Relaxed structures from a DFT study of these cases:
- a 2-atom In cluster on Ru(0001)
- a single In adatom on Ru(0001)
- a 3-atom In cluster on Ru(0001)
- a 4-atom In cluster on Ru(0001)
- a 5-atom In cluster on Ru(0001)
- a 6-atom In cluster on Ru(0001)

They can include metastable forms and reference structures, such as a clean host or a free molecule. Learned potentials proposed many of the starting structures, and made any amorphous part.

A slab (In4Ru64), relaxed in r2SCAN+rVV10 with the first 32 atoms held:
68
Lattice="10.7864 0 0 5.3932 9.3413 0 0 0 24.9" pbc="T T F"
Ru 0 0 2
Ru 2.697 0 2
Ru 5.393 0 2
Ru 8.09 0 2
Ru 1.348 2.335 2
Ru 4.045 2.335 2
Ru 6.742 2.335 2
Ru 9.438 2.335 2
Ru 2.697 4.671 2
Ru 5.393 4.671 2
Ru 8.09 4.671 2
Ru 10.786 4.671 2
Ru 4.045 7.006 2
Ru 6.742 7.006 2
Ru 9.438 7.006 2
Ru 12.135 7.006 2
Ru 2.697 1.557 4.127
Ru 5.393 1.557 4.127
Ru 8.09 1.557 4.127
Ru 10.786 1.557 4.127
Ru 4.045 3.892 4.127
Ru 6.742 3.892 4.127
Ru 9.438 3.892 4.127
Ru 12.135 3.892 4.127
Ru 5.393 6.228 4.127
Ru 8.09 6.228 4.127
Ru 10.786 6.228 4.127
Ru 13.483 6.228 4.127
Ru 6.742 8.563 4.127
Ru 9.438 8.563 4.127
Ru 12.135 8.563 4.127
Ru 14.831 8.563 4.127
Ru 0.007 0.005 6.236
Ru 5.387 0.013 6.237
Ru 6.736 2.33 6.25
Ru 9.446 2.332 6.232
Ru 2.705 4.659 6.236
Ru 5.386 4.669 6.25
Ru 8.09 4.671 6.237
Ru 10.788 4.669 6.242
Ru 6.743 7.015 6.232
Ru 9.438 7.008 6.242
Ru 12.135 7.007 6.243
Ru 2.697 0.005 6.263
Ru 8.095 0.001 6.252
Ru 1.352 2.333 6.263
Ru 4.043 2.334 6.266
Ru 4.048 7.01 6.251
Ru 2.696 1.556 8.31
Ru 5.396 1.555 8.314
Ru 8.094 1.615 8.316
Ru 10.794 1.558 8.309
Ru 4.045 3.896 8.313
Ru 6.74 3.892 8.304
Ru 9.437 3.866 8.322
Ru 12.137 3.889 8.309
Ru 5.447 6.202 8.316
Ru 8.068 6.239 8.322
Ru 10.789 6.229 8.311
Ru 13.459 6.193 8.318
Ru 6.746 8.57 8.308
Ru 9.436 8.568 8.31
Ru 12.092 8.56 8.319
Ru 14.868 8.583 8.328
In 8.047 0.231 10.602
In 9.405 5.407 10.62
In 4.221 6.85 10.602
In 11.978 6.918 10.69

A slab (In4Ru64), relaxed in r2SCAN+rVV10 with the first 32 atoms held:
68
Lattice="10.7864 0 0 5.3932 9.3413 0 0 0 24.9" pbc="T T F"
Ru 0 0 2
Ru 2.697 0 2
Ru 5.393 0 2
Ru 8.09 0 2
Ru 1.348 2.335 2
Ru 4.045 2.335 2
Ru 6.742 2.335 2
Ru 9.438 2.335 2
Ru 2.697 4.671 2
Ru 5.393 4.671 2
Ru 8.09 4.671 2
Ru 10.786 4.671 2
Ru 4.045 7.006 2
Ru 6.742 7.006 2
Ru 9.438 7.006 2
Ru 12.135 7.006 2
Ru 2.697 1.557 4.127
Ru 5.393 1.557 4.127
Ru 8.09 1.557 4.127
Ru 10.786 1.557 4.127
Ru 4.045 3.892 4.127
Ru 6.742 3.892 4.127
Ru 9.438 3.892 4.127
Ru 12.135 3.892 4.127
Ru 5.393 6.228 4.127
Ru 8.09 6.228 4.127
Ru 10.786 6.228 4.127
Ru 13.483 6.228 4.127
Ru 6.742 8.563 4.127
Ru 9.438 8.563 4.127
Ru 12.135 8.563 4.127
Ru 14.831 8.563 4.127
Ru 0.006 0.01 6.231
Ru 2.692 0.01 6.231
Ru 5.401 0.005 6.244
Ru 8.083 0.004 6.244
Ru 6.742 2.328 6.244
Ru 5.382 4.67 6.231
Ru 8.101 4.671 6.231
Ru 4.039 6.997 6.231
Ru 6.742 7.006 6.237
Ru 9.444 6.997 6.231
Ru 4.043 2.337 6.261
Ru 9.44 2.337 6.261
Ru 12.135 2.342 6.267
Ru 10.793 4.668 6.267
Ru 13.477 4.668 6.267
Ru 12.135 7.004 6.261
Ru 2.697 1.547 8.313
Ru 10.786 1.548 8.313
Ru 4.054 3.897 8.312
Ru 9.43 3.896 8.313
Ru 12.135 3.893 8.314
Ru 6.742 3.956 8.278
Ru 5.379 6.22 8.294
Ru 8.105 6.219 8.294
Ru 10.778 6.233 8.313
Ru 13.491 6.233 8.313
Ru 9.383 8.531 8.278
Ru 14.887 8.531 8.279
Ru 6.742 8.58 8.294
Ru 5.367 1.572 8.363
Ru 8.116 1.572 8.363
Ru 12.134 8.533 8.363
In 6.743 2.843 10.62
In 10.345 9.086 10.621
In 13.924 9.089 10.621
In 6.74 0.777 12.61

A slab (In4Ru64), relaxed in r2SCAN+rVV10 with the first 32 atoms held:
68
Lattice="10.7864 0 0 5.3932 9.3413 0 0 0 24.9" pbc="T T F"
Ru 0 0 2
Ru 2.697 0 2
Ru 5.393 0 2
Ru 8.09 0 2
Ru 1.348 2.335 2
Ru 4.045 2.335 2
Ru 6.742 2.335 2
Ru 9.438 2.335 2
Ru 2.697 4.671 2
Ru 5.393 4.671 2
Ru 8.09 4.671 2
Ru 10.786 4.671 2
Ru 4.045 7.006 2
Ru 6.742 7.006 2
Ru 9.438 7.006 2
Ru 12.135 7.006 2
Ru 2.697 1.557 4.127
Ru 5.393 1.557 4.127
Ru 8.09 1.557 4.127
Ru 10.786 1.557 4.127
Ru 4.045 3.892 4.127
Ru 6.742 3.892 4.127
Ru 9.438 3.892 4.127
Ru 12.135 3.892 4.127
Ru 5.393 6.228 4.127
Ru 8.09 6.228 4.127
Ru 10.786 6.228 4.127
Ru 13.483 6.228 4.127
Ru 6.742 8.563 4.127
Ru 9.438 8.563 4.127
Ru 12.135 8.563 4.127
Ru 14.831 8.563 4.127
Ru 0.002 0.004 6.239
Ru 8.089 0.004 6.239
Ru 1.347 2.333 6.239
Ru 6.744 2.333 6.239
Ru 9.439 2.336 6.238
Ru 2.701 4.673 6.231
Ru 5.391 4.673 6.231
Ru 8.094 4.671 6.239
Ru 10.784 4.671 6.239
Ru 4.045 7.003 6.232
Ru 4.046 2.335 6.252
Ru 6.743 7.007 6.252
Ru 9.439 7.01 6.259
Ru 12.134 7.007 6.252
Ru 8.094 9.34 6.259
Ru 10.784 9.34 6.258
Ru 2.7 1.552 8.312
Ru 5.392 1.552 8.312
Ru 4.046 3.886 8.292
Ru 6.705 3.914 8.29
Ru 12.172 3.914 8.29
Ru 5.399 6.231 8.292
Ru 8.094 6.232 8.312
Ru 10.784 6.232 8.313
Ru 13.478 6.231 8.292
Ru 14.832 8.521 8.29
Ru 6.748 8.564 8.312
Ru 9.439 8.563 8.311
Ru 12.13 8.564 8.312
Ru 8.071 1.546 8.357
Ru 10.807 1.546 8.357
Ru 9.439 3.916 8.357
In 9.439 0.333 10.636
In 7.706 3.337 10.636
In 11.175 3.338 10.637
In 9.441 2.336 12.742

A slab (In4Ru64), relaxed in RPBE with the first 32 atoms held:
68
Lattice="10.9376 0 0 5.4688 9.4723 0 0 0 25.2491" pbc="T T F"
Ru 0 0 2.028
Ru 2.735 0 2.028
Ru 5.469 0 2.028
Ru 8.203 0 2.028
Ru 1.367 2.368 2.028
Ru 4.102 2.368 2.028
Ru 6.837 2.368 2.028
Ru 9.57 2.368 2.028
Ru 2.735 4.737 2.028
Ru 5.469 4.737 2.028
Ru 8.203 4.737 2.028
Ru 10.937 4.737 2.028
Ru 4.102 7.104 2.028
Ru 6.836 7.104 2.028
Ru 9.57 7.104 2.028
Ru 12.305 7.104 2.028
Ru 2.735 1.579 4.185
Ru 5.469 1.579 4.185
Ru 8.203 1.579 4.185
Ru 10.937 1.579 4.185
Ru 4.102 3.947 4.185
Ru 6.836 3.947 4.185
Ru 9.57 3.947 4.185
Ru 12.305 3.947 4.185
Ru 5.469 6.315 4.185
Ru 8.203 6.315 4.185
Ru 10.937 6.315 4.185
Ru 13.672 6.315 4.185
Ru 6.837 8.683 4.185
Ru 9.57 8.683 4.185
Ru 12.305 8.683 4.185
Ru 15.039 8.683 4.185
Ru 2.736 0.002 6.337
Ru 5.467 0.002 6.337
Ru 8.206 -0.001 6.336
Ru 10.935 -0.001 6.336
Ru 1.378 2.37 6.319
Ru 4.102 2.372 6.348
Ru 6.825 2.37 6.32
Ru 9.57 2.372 6.324
Ru 2.74 4.736 6.33
Ru 5.464 4.736 6.33
Ru 8.21 4.735 6.328
Ru 10.931 4.735 6.328
Ru 4.102 7.105 6.33
Ru 6.834 7.101 6.327
Ru 9.57 7.11 6.342
Ru 12.307 7.101 6.327
Ru 2.744 1.572 8.424
Ru 5.459 1.572 8.424
Ru 8.197 1.602 8.427
Ru 10.944 1.602 8.426
Ru 4.102 3.944 8.419
Ru 9.57 3.948 8.45
Ru 6.818 3.967 8.424
Ru 12.323 3.967 8.424
Ru 5.47 6.316 8.414
Ru 8.197 6.321 8.418
Ru 10.943 6.321 8.419
Ru 13.67 6.316 8.414
Ru 6.877 8.652 8.43
Ru 9.57 8.689 8.429
Ru 12.264 8.652 8.43
Ru 15.039 8.651 8.453
In 5.688 9.429 10.82
In 13.449 9.428 10.82
In 8.001 3.257 10.855
In 11.138 3.254 10.854

A slab (In4Ru64), relaxed in PBEsol with the first 32 atoms held:
68
Lattice="10.7644 0 0 5.3822 9.3222 0 0 0 24.8492" pbc="T T F"
Ru 0 0 1.996
Ru 2.692 0 1.996
Ru 5.382 0 1.996
Ru 8.073 0 1.996
Ru 1.345 2.33 1.996
Ru 4.037 2.33 1.996
Ru 6.728 2.33 1.996
Ru 9.419 2.33 1.996
Ru 2.692 4.662 1.996
Ru 5.382 4.662 1.996
Ru 8.073 4.662 1.996
Ru 10.764 4.662 1.996
Ru 4.037 6.992 1.996
Ru 6.728 6.992 1.996
Ru 9.419 6.992 1.996
Ru 12.11 6.992 1.996
Ru 2.692 1.554 4.119
Ru 5.382 1.554 4.119
Ru 8.073 1.554 4.119
Ru 10.764 1.554 4.119
Ru 4.037 3.884 4.119
Ru 6.728 3.884 4.119
Ru 9.419 3.884 4.119
Ru 12.11 3.884 4.119
Ru 5.382 6.215 4.119
Ru 8.073 6.215 4.119
Ru 10.764 6.215 4.119
Ru 13.456 6.215 4.119
Ru 6.728 8.546 4.119
Ru 9.419 8.546 4.119
Ru 12.11 8.546 4.119
Ru 14.801 8.546 4.119
Ru 2.692 0.001 6.24
Ru 5.38 0.001 6.239
Ru 1.358 2.334 6.218
Ru 6.715 2.334 6.218
Ru 9.418 2.336 6.225
Ru 2.696 4.661 6.231
Ru 5.376 4.661 6.231
Ru 8.078 4.659 6.229
Ru 10.759 4.659 6.229
Ru 4.036 6.991 6.23
Ru 6.725 6.989 6.229
Ru 9.418 6.997 6.244
Ru 12.112 6.989 6.229
Ru 5.379 9.318 6.235
Ru 13.458 9.319 6.235
Ru 4.036 2.334 6.25
Ru 2.701 1.548 8.297
Ru 5.372 1.548 8.297
Ru 8.064 1.576 8.287
Ru 10.773 1.577 8.287
Ru 4.036 3.881 8.293
Ru 6.706 3.906 8.298
Ru 9.418 3.89 8.323
Ru 12.131 3.906 8.298
Ru 5.384 6.214 8.288
Ru 8.068 6.22 8.292
Ru 10.77 6.22 8.292
Ru 13.453 6.215 8.287
Ru 6.771 8.512 8.306
Ru 12.066 8.513 8.306
Ru 14.8 8.511 8.327
Ru 9.419 8.551 8.303
In 7.911 3.156 10.625
In 10.925 3.156 10.624
In 5.557 9.32 10.594
In 13.273 9.319 10.595

A slab (In4Ru64), relaxed in RPBE with the first 32 atoms held:
68
Lattice="10.9376 0 0 5.4688 9.4723 0 0 0 25.2491" pbc="T T F"
Ru 0 0 2.028
Ru 2.735 0 2.028
Ru 5.469 0 2.028
Ru 8.203 0 2.028
Ru 1.367 2.368 2.028
Ru 4.102 2.368 2.028
Ru 6.837 2.368 2.028
Ru 9.57 2.368 2.028
Ru 2.735 4.737 2.028
Ru 5.469 4.737 2.028
Ru 8.203 4.737 2.028
Ru 10.937 4.737 2.028
Ru 4.102 7.104 2.028
Ru 6.836 7.104 2.028
Ru 9.57 7.104 2.028
Ru 12.305 7.104 2.028
Ru 2.735 1.579 4.185
Ru 5.469 1.579 4.185
Ru 8.203 1.579 4.185
Ru 10.937 1.579 4.185
Ru 4.102 3.947 4.185
Ru 6.836 3.947 4.185
Ru 9.57 3.947 4.185
Ru 12.305 3.947 4.185
Ru 5.469 6.315 4.185
Ru 8.203 6.315 4.185
Ru 10.937 6.315 4.185
Ru 13.672 6.315 4.185
Ru 6.837 8.683 4.185
Ru 9.57 8.683 4.185
Ru 12.305 8.683 4.185
Ru 15.039 8.683 4.185
Ru 2.733 0.007 6.323
Ru 5.473 0.003 6.331
Ru 8.199 0.003 6.331
Ru 10.939 0.007 6.323
Ru 4.099 2.369 6.338
Ru 6.836 2.363 6.331
Ru 9.572 2.369 6.338
Ru 12.305 2.375 6.348
Ru 5.463 4.734 6.322
Ru 8.21 4.734 6.323
Ru 10.944 4.733 6.347
Ru 13.666 4.733 6.348
Ru 6.836 7.104 6.327
Ru 9.576 7.1 6.323
Ru 12.305 7.102 6.337
Ru 15.034 7.1 6.323
Ru 2.739 1.57 8.422
Ru 10.933 1.57 8.422
Ru 4.111 3.948 8.422
Ru 9.561 3.947 8.422
Ru 12.305 3.947 8.424
Ru 6.836 3.996 8.414
Ru 5.457 6.308 8.41
Ru 8.215 6.308 8.41
Ru 10.932 6.323 8.422
Ru 13.677 6.323 8.422
Ru 6.836 8.696 8.41
Ru 9.528 8.659 8.414
Ru 15.082 8.658 8.414
Ru 5.441 1.595 8.461
Ru 8.231 1.595 8.461
Ru 12.305 8.651 8.461
In 6.836 2.79 10.831
In 10.571 9.262 10.831
In 14.037 9.264 10.831
In 6.834 0.79 13.226

A slab (In4Ru64), relaxed in PBEsol with the first 32 atoms held:
68
Lattice="10.7644 0 0 5.3822 9.3222 0 0 0 24.8492" pbc="T T F"
Ru 0 0 1.996
Ru 2.692 0 1.996
Ru 5.382 0 1.996
Ru 8.073 0 1.996
Ru 1.345 2.33 1.996
Ru 4.037 2.33 1.996
Ru 6.728 2.33 1.996
Ru 9.419 2.33 1.996
Ru 2.692 4.662 1.996
Ru 5.382 4.662 1.996
Ru 8.073 4.662 1.996
Ru 10.764 4.662 1.996
Ru 4.037 6.992 1.996
Ru 6.728 6.992 1.996
Ru 9.419 6.992 1.996
Ru 12.11 6.992 1.996
Ru 2.692 1.554 4.119
Ru 5.382 1.554 4.119
Ru 8.073 1.554 4.119
Ru 10.764 1.554 4.119
Ru 4.037 3.884 4.119
Ru 6.728 3.884 4.119
Ru 9.419 3.884 4.119
Ru 12.11 3.884 4.119
Ru 5.382 6.215 4.119
Ru 8.073 6.215 4.119
Ru 10.764 6.215 4.119
Ru 13.456 6.215 4.119
Ru 6.728 8.546 4.119
Ru 9.419 8.546 4.119
Ru 12.11 8.546 4.119
Ru 14.801 8.546 4.119
Ru 0.004 0.009 6.221
Ru 2.687 0.009 6.221
Ru 5.388 0.004 6.232
Ru 8.068 0.003 6.232
Ru 4.035 2.332 6.245
Ru 6.728 2.324 6.232
Ru 9.421 2.332 6.245
Ru 5.373 4.661 6.221
Ru 8.083 4.661 6.221
Ru 4.032 6.984 6.221
Ru 6.728 6.992 6.225
Ru 9.424 6.984 6.221
Ru 12.11 6.99 6.245
Ru 12.11 2.337 6.252
Ru 10.77 4.658 6.252
Ru 13.451 4.658 6.252
Ru 2.69 1.546 8.297
Ru 10.766 1.546 8.297
Ru 5.355 1.57 8.342
Ru 8.101 1.57 8.341
Ru 4.043 3.89 8.297
Ru 6.728 3.944 8.271
Ru 9.413 3.89 8.297
Ru 12.11 3.885 8.298
Ru 5.371 6.208 8.281
Ru 8.085 6.208 8.282
Ru 10.757 6.218 8.297
Ru 13.463 6.218 8.297
Ru 9.367 8.516 8.271
Ru 12.11 8.514 8.342
Ru 14.853 8.516 8.271
Ru 6.728 8.559 8.281
In 6.728 2.772 10.604
In 10.383 9.102 10.603
In 13.837 9.102 10.604
In 6.728 0.777 12.7

A slab (In5Ru64), relaxed in r2SCAN+rVV10 with the first 32 atoms held:
69
Lattice="10.7864 0 0 5.3932 9.3413 0 0 0 24.9" pbc="T T F"
Ru 0 0 2
Ru 2.697 0 2
Ru 5.393 0 2
Ru 8.09 0 2
Ru 1.348 2.335 2
Ru 4.045 2.335 2
Ru 6.742 2.335 2
Ru 9.438 2.335 2
Ru 2.697 4.671 2
Ru 5.393 4.671 2
Ru 8.09 4.671 2
Ru 10.786 4.671 2
Ru 4.045 7.006 2
Ru 6.742 7.006 2
Ru 9.438 7.006 2
Ru 12.135 7.006 2
Ru 2.697 1.557 4.127
Ru 5.393 1.557 4.127
Ru 8.09 1.557 4.127
Ru 10.786 1.557 4.127
Ru 4.045 3.892 4.127
Ru 6.742 3.892 4.127
Ru 9.438 3.892 4.127
Ru 12.135 3.892 4.127
Ru 5.393 6.228 4.127
Ru 8.09 6.228 4.127
Ru 10.786 6.228 4.127
Ru 13.483 6.228 4.127
Ru 6.742 8.563 4.127
Ru 9.438 8.563 4.127
Ru 12.135 8.563 4.127
Ru 14.831 8.563 4.127
Ru 0.004 -0.001 6.242
Ru 2.688 0.002 6.236
Ru 8.089 0.004 6.232
Ru 4.043 2.33 6.242
Ru 6.744 2.332 6.229
Ru 5.397 4.666 6.247
Ru 8.09 4.666 6.243
Ru 6.738 7.009 6.239
Ru 9.452 7.005 6.224
Ru 14.82 7.011 6.231
Ru 5.398 0.003 6.253
Ru 9.441 2.336 6.254
Ru 12.133 2.339 6.26
Ru 2.697 4.673 6.253
Ru 10.787 4.67 6.254
Ru 12.132 7.004 6.261
Ru 2.698 1.568 8.308
Ru 5.394 1.61 8.324
Ru 8.099 1.558 8.305
Ru 10.783 1.554 8.313
Ru 4.004 3.858 8.321
Ru 6.743 3.861 8.335
Ru 9.476 3.862 8.324
Ru 12.139 3.9 8.313
Ru 5.382 6.244 8.304
Ru 10.803 6.221 8.314
Ru 13.473 6.227 8.314
Ru 8.103 6.263 8.305
Ru 12.18 8.536 8.321
Ru 6.757 8.567 8.344
Ru 9.405 8.551 8.293
Ru 14.807 8.583 8.319
In 5.221 4.626 10.622
In 8.263 4.671 10.614
In 5.258 7.825 10.637
In 10.814 9.309 10.573
In 8.234 7.783 10.712

A slab (In5Ru64), relaxed in r2SCAN+rVV10 with the first 32 atoms held:
69
Lattice="10.7864 0 0 5.3932 9.3413 0 0 0 24.9" pbc="T T F"
Ru 0 0 2
Ru 2.697 0 2
Ru 5.393 0 2
Ru 8.09 0 2
Ru 1.348 2.335 2
Ru 4.045 2.335 2
Ru 6.742 2.335 2
Ru 9.438 2.335 2
Ru 2.697 4.671 2
Ru 5.393 4.671 2
Ru 8.09 4.671 2
Ru 10.786 4.671 2
Ru 4.045 7.006 2
Ru 6.742 7.006 2
Ru 9.438 7.006 2
Ru 12.135 7.006 2
Ru 2.697 1.557 4.127
Ru 5.393 1.557 4.127
Ru 8.09 1.557 4.127
Ru 10.786 1.557 4.127
Ru 4.045 3.892 4.127
Ru 6.742 3.892 4.127
Ru 9.438 3.892 4.127
Ru 12.135 3.892 4.127
Ru 5.393 6.228 4.127
Ru 8.09 6.228 4.127
Ru 10.786 6.228 4.127
Ru 13.483 6.228 4.127
Ru 6.742 8.563 4.127
Ru 9.438 8.563 4.127
Ru 12.135 8.563 4.127
Ru 14.831 8.563 4.127
Ru 2.703 0.008 6.234
Ru 5.408 0.004 6.236
Ru 10.78 0.011 6.237
Ru 1.353 2.333 6.245
Ru 4.047 2.336 6.232
Ru 6.752 2.337 6.243
Ru 9.436 2.337 6.248
Ru 2.703 4.676 6.249
Ru 5.396 4.666 6.236
Ru 8.099 4.67 6.247
Ru 10.782 4.669 6.243
Ru 6.747 7.003 6.239
Ru 9.441 7.008 6.242
Ru 12.141 7.012 6.238
Ru 14.83 7.009 6.246
Ru 8.093 0.007 6.263
Ru 2.697 1.562 8.334
Ru 5.424 1.578 8.312
Ru 8.09 1.556 8.31
Ru 10.772 1.58 8.321
Ru 4.044 3.872 8.329
Ru 6.748 3.89 8.305
Ru 9.441 3.896 8.309
Ru 12.138 3.901 8.305
Ru 5.404 6.225 8.305
Ru 8.074 6.204 8.339
Ru 10.833 6.199 8.314
Ru 13.464 6.24 8.335
Ru 6.734 8.564 8.305
Ru 9.448 8.59 8.306
Ru 12.151 8.562 8.313
Ru 14.822 8.563 8.314
In 1.194 0.8 10.643
In 4.208 0.848 10.648
In 4.053 5.45 10.625
In 9.595 6.986 10.604
In 6.593 7.031 10.688

A slab (In5Ru64), relaxed in r2SCAN+rVV10 with the first 32 atoms held:
69
Lattice="10.7864 0 0 5.3932 9.3413 0 0 0 24.9" pbc="T T F"
Ru 0 0 2
Ru 2.697 0 2
Ru 5.393 0 2
Ru 8.09 0 2
Ru 1.348 2.335 2
Ru 4.045 2.335 2
Ru 6.742 2.335 2
Ru 9.438 2.335 2
Ru 2.697 4.671 2
Ru 5.393 4.671 2
Ru 8.09 4.671 2
Ru 10.786 4.671 2
Ru 4.045 7.006 2
Ru 6.742 7.006 2
Ru 9.438 7.006 2
Ru 12.135 7.006 2
Ru 2.697 1.557 4.127
Ru 5.393 1.557 4.127
Ru 8.09 1.557 4.127
Ru 10.786 1.557 4.127
Ru 4.045 3.892 4.127
Ru 6.742 3.892 4.127
Ru 9.438 3.892 4.127
Ru 12.135 3.892 4.127
Ru 5.393 6.228 4.127
Ru 8.09 6.228 4.127
Ru 10.786 6.228 4.127
Ru 13.483 6.228 4.127
Ru 6.742 8.563 4.127
Ru 9.438 8.563 4.127
Ru 12.135 8.563 4.127
Ru 14.831 8.563 4.127
Ru 5.38 0.005 6.231
Ru 8.1 0.005 6.244
Ru 4.048 2.342 6.241
Ru 9.439 2.323 6.244
Ru 12.128 2.333 6.245
Ru 2.696 4.671 6.234
Ru 5.389 4.665 6.24
Ru 8.079 4.68 6.23
Ru 10.794 4.673 6.242
Ru 6.748 7.012 6.245
Ru 12.136 6.999 6.243
Ru 14.83 7.013 6.245
Ru 8.088 9.333 6.246
Ru 6.745 2.333 6.254
Ru 9.442 7.004 6.256
Ru 5.397 9.339 6.263
Ru 2.7 1.516 8.295
Ru 5.392 1.56 8.302
Ru 8.096 1.553 8.305
Ru 10.774 1.553 8.315
Ru 4.041 3.895 8.331
Ru 6.738 3.892 8.302
Ru 9.38 3.863 8.288
Ru 5.431 6.244 8.295
Ru 8.096 6.231 8.303
Ru 10.77 6.236 8.339
Ru 6.74 8.564 8.304
Ru 9.438 8.556 8.304
Ru 12.132 8.628 8.288
Ru 14.829 8.576 8.315
Ru 12.143 3.89 8.351
Ru 13.488 6.222 8.352
In 2.765 2.717 10.619
In 10.364 4.537 10.606
In 4.423 5.592 10.618
In 12.023 7.44 10.606
In 12.774 5.084 12.115

A slab (In5Ru64), relaxed in RPBE with the first 32 atoms held:
69
Lattice="10.9376 0 0 5.4688 9.4723 0 0 0 25.2491" pbc="T T F"
Ru 0 0 2.028
Ru 2.735 0 2.028
Ru 5.469 0 2.028
Ru 8.203 0 2.028
Ru 1.367 2.368 2.028
Ru 4.102 2.368 2.028
Ru 6.837 2.368 2.028
Ru 9.57 2.368 2.028
Ru 2.735 4.737 2.028
Ru 5.469 4.737 2.028
Ru 8.203 4.737 2.028
Ru 10.937 4.737 2.028
Ru 4.102 7.104 2.028
Ru 6.836 7.104 2.028
Ru 9.57 7.104 2.028
Ru 12.305 7.104 2.028
Ru 2.735 1.579 4.185
Ru 5.469 1.579 4.185
Ru 8.203 1.579 4.185
Ru 10.937 1.579 4.185
Ru 4.102 3.947 4.185
Ru 6.836 3.947 4.185
Ru 9.57 3.947 4.185
Ru 12.305 3.947 4.185
Ru 5.469 6.315 4.185
Ru 8.203 6.315 4.185
Ru 10.937 6.315 4.185
Ru 13.672 6.315 4.185
Ru 6.837 8.683 4.185
Ru 9.57 8.683 4.185
Ru 12.305 8.683 4.185
Ru 15.039 8.683 4.185
Ru 0.007 0 6.328
Ru 2.728 0.001 6.326
Ru 5.472 0.003 6.339
Ru 8.203 0.004 6.319
Ru 4.101 2.363 6.328
Ru 6.838 2.366 6.315
Ru 9.574 2.368 6.338
Ru 12.303 2.372 6.345
Ru 5.473 4.735 6.334
Ru 8.202 4.733 6.33
Ru 10.938 4.736 6.338
Ru 13.672 4.739 6.338
Ru 6.833 7.106 6.327
Ru 9.583 7.105 6.315
Ru 12.303 7.102 6.345
Ru 15.03 7.107 6.318
Ru 2.738 1.592 8.42
Ru 5.468 1.63 8.435
Ru 8.209 1.584 8.413
Ru 10.934 1.577 8.424
Ru 4.063 3.914 8.43
Ru 6.836 3.917 8.446
Ru 9.607 3.918 8.431
Ru 12.309 3.955 8.423
Ru 5.461 6.333 8.427
Ru 8.215 6.345 8.426
Ru 10.956 6.308 8.426
Ru 13.661 6.313 8.425
Ru 9.54 8.673 8.418
Ru 12.348 8.658 8.431
Ru 15.018 8.703 8.428
Ru 6.85 8.683 8.458
In 5.26 4.661 10.823
In 8.415 4.685 10.816
In 5.276 7.969 10.846
In 11.016 9.467 10.782
In 8.341 7.895 10.907

A slab (In5Ru64), relaxed in PBEsol with the first 32 atoms held:
69
Lattice="10.7644 0 0 5.3822 9.3222 0 0 0 24.8492" pbc="T T F"
Ru 0 0 1.996
Ru 2.692 0 1.996
Ru 5.382 0 1.996
Ru 8.073 0 1.996
Ru 1.345 2.33 1.996
Ru 4.037 2.33 1.996
Ru 6.728 2.33 1.996
Ru 9.419 2.33 1.996
Ru 2.692 4.662 1.996
Ru 5.382 4.662 1.996
Ru 8.073 4.662 1.996
Ru 10.764 4.662 1.996
Ru 4.037 6.992 1.996
Ru 6.728 6.992 1.996
Ru 9.419 6.992 1.996
Ru 12.11 6.992 1.996
Ru 2.692 1.554 4.119
Ru 5.382 1.554 4.119
Ru 8.073 1.554 4.119
Ru 10.764 1.554 4.119
Ru 4.037 3.884 4.119
Ru 6.728 3.884 4.119
Ru 9.419 3.884 4.119
Ru 12.11 3.884 4.119
Ru 5.382 6.215 4.119
Ru 8.073 6.215 4.119
Ru 10.764 6.215 4.119
Ru 13.456 6.215 4.119
Ru 6.728 8.546 4.119
Ru 9.419 8.546 4.119
Ru 12.11 8.546 4.119
Ru 14.801 8.546 4.119
Ru 0.004 -0.001 6.23
Ru 2.683 0.002 6.224
Ru 5.387 0.003 6.24
Ru 8.072 0.004 6.22
Ru 4.035 2.325 6.23
Ru 6.73 2.327 6.216
Ru 9.421 2.331 6.242
Ru 12.108 2.334 6.247
Ru 2.692 4.663 6.241
Ru 5.386 4.657 6.234
Ru 8.073 4.656 6.231
Ru 10.765 4.66 6.241
Ru 6.724 6.994 6.227
Ru 9.433 6.991 6.212
Ru 12.107 6.989 6.249
Ru 14.79 6.996 6.218
Ru 2.693 1.565 8.293
Ru 5.383 1.606 8.309
Ru 8.082 1.555 8.29
Ru 10.761 1.551 8.298
Ru 3.996 3.85 8.306
Ru 6.729 3.853 8.32
Ru 9.456 3.855 8.309
Ru 12.114 3.892 8.298
Ru 5.371 6.231 8.289
Ru 8.087 6.25 8.29
Ru 10.781 6.208 8.299
Ru 13.445 6.214 8.299
Ru 6.743 8.549 8.329
Ru 9.386 8.534 8.278
Ru 12.155 8.519 8.306
Ru 14.776 8.565 8.304
In 5.21 4.617 10.602
In 8.246 4.661 10.594
In 5.247 7.81 10.617
In 10.792 9.29 10.554
In 8.217 7.767 10.692
